Relaxed crystal structures

AgAlSnSe4 (I-4), relaxed in r2SCAN:
{"group": "I-4", "cell": {"a": 5.982, "c": 10.739}, "sites": [["Ag", "2a", 0, 0, 0], ["Al", "2c", 0, 0.5, 0.25], ["Sn", "2b", 0, 0, 0.5], ["Se", "8g", 0.2413, 0.2434, 0.3578]]}

AgGaGeS4 (I-4), relaxed in r2SCAN:
{"group": "I-4", "cell": {"a": 5.737, "c": 9.672}, "sites": [["Ag", "2a", 0, 0, 0], ["Ga", "2b", 0, 0, 0.5], ["Ge", "2c", 0, 0.5, 0.25], ["S", "8g", 0.2186, 0.2435, 0.3646]]}
